Relaxed point defects in Ba2VN3 (Cmce)

Each is one defect in a periodic cell, named by the atoms that it adds and removes. Nearby atoms may have rearranged, and its site needn't be the most stable one. Unless it was free, the lattice is the bulk crystal's, which may come from another functional.

One V vacancy (Ba24N36V11, net moment 1 μB), relaxed in r2SCAN:
71
Lattice="-8.8276 -5.7883 0 17.6553 0 0 0 0 12.9968" pbc="T T T"
N -2.965 -3.856 0.722
N 2.965 -3.856 0.722
Ba 0 -3.965 0.944
Ba -5.823 -4.122 1.066
Ba 5.824 -4.122 1.066
N 8.828 -0.964 1.55
N 8.828 -2.142 1.561
N 3.011 -1.089 1.742
N 14.645 -1.089 1.742
Ba 5.719 -0.632 1.958
Ba 11.937 -0.632 1.958
V -2.93 -2.83 2.174
V 2.931 -2.83 2.174
Ba 0 -0.236 2.268
N -4.336 -3.257 3.244
N 4.336 -3.257 3.244
N -1.455 -3.203 3.215
N 1.456 -3.203 3.215
N 7.153 -3.742 3.391
N 10.503 -3.742 3.391
V 5.858 -3.033 4.343
V 11.798 -3.033 4.343
V 0 -2.887 4.285
Ba 8.828 -1.055 4.462
Ba 2.938 -0.68 4.638
Ba 14.718 -0.68 4.638
N 6.058 -1.244 4.671
N 11.598 -1.244 4.671
N 0 -1.156 4.759
Ba 8.828 -4.269 5.513
Ba -2.866 -4.248 5.466
Ba 2.867 -4.248 5.466
N 0 -3.932 5.705
N -5.721 -3.982 5.86
N 5.722 -3.982 5.86
N -2.953 -1.963 7.246
N 2.954 -1.963 7.246
N 8.828 -1.998 7.202
Ba 0 -1.681 7.473
Ba 5.885 -1.689 7.457
Ba 11.771 -1.689 7.457
N 8.828 -4.734 8.243
Ba 0 -5.182 8.286
N -2.892 -4.702 8.262
N 2.893 -4.702 8.262
Ba -5.809 -5.176 8.353
Ba 5.81 -5.176 8.353
V 8.828 -2.995 8.641
V -2.941 -2.977 8.68
V 2.942 -2.977 8.68
N 7.37 -2.595 9.714
N 10.286 -2.595 9.714
N -1.47 -2.544 9.725
N 1.471 -2.544 9.725
N 4.422 -2.651 9.774
N 13.234 -2.651 9.774
V 5.924 -2.975 10.82
V 11.732 -2.975 10.82
V 0 -2.948 10.761
Ba 8.828 -5.264 10.872
Ba -2.96 -5.127 11.12
Ba 2.961 -5.127 11.12
N 0 -4.682 11.198
N -5.988 -4.684 11.294
N 5.989 -4.684 11.294
Ba 8.828 -1.509 11.75
Ba 2.93 -1.62 11.988
Ba 14.726 -1.62 11.988
N 0 -1.918 12.186
N 5.973 -1.933 12.25
N 11.683 -1.933 12.25
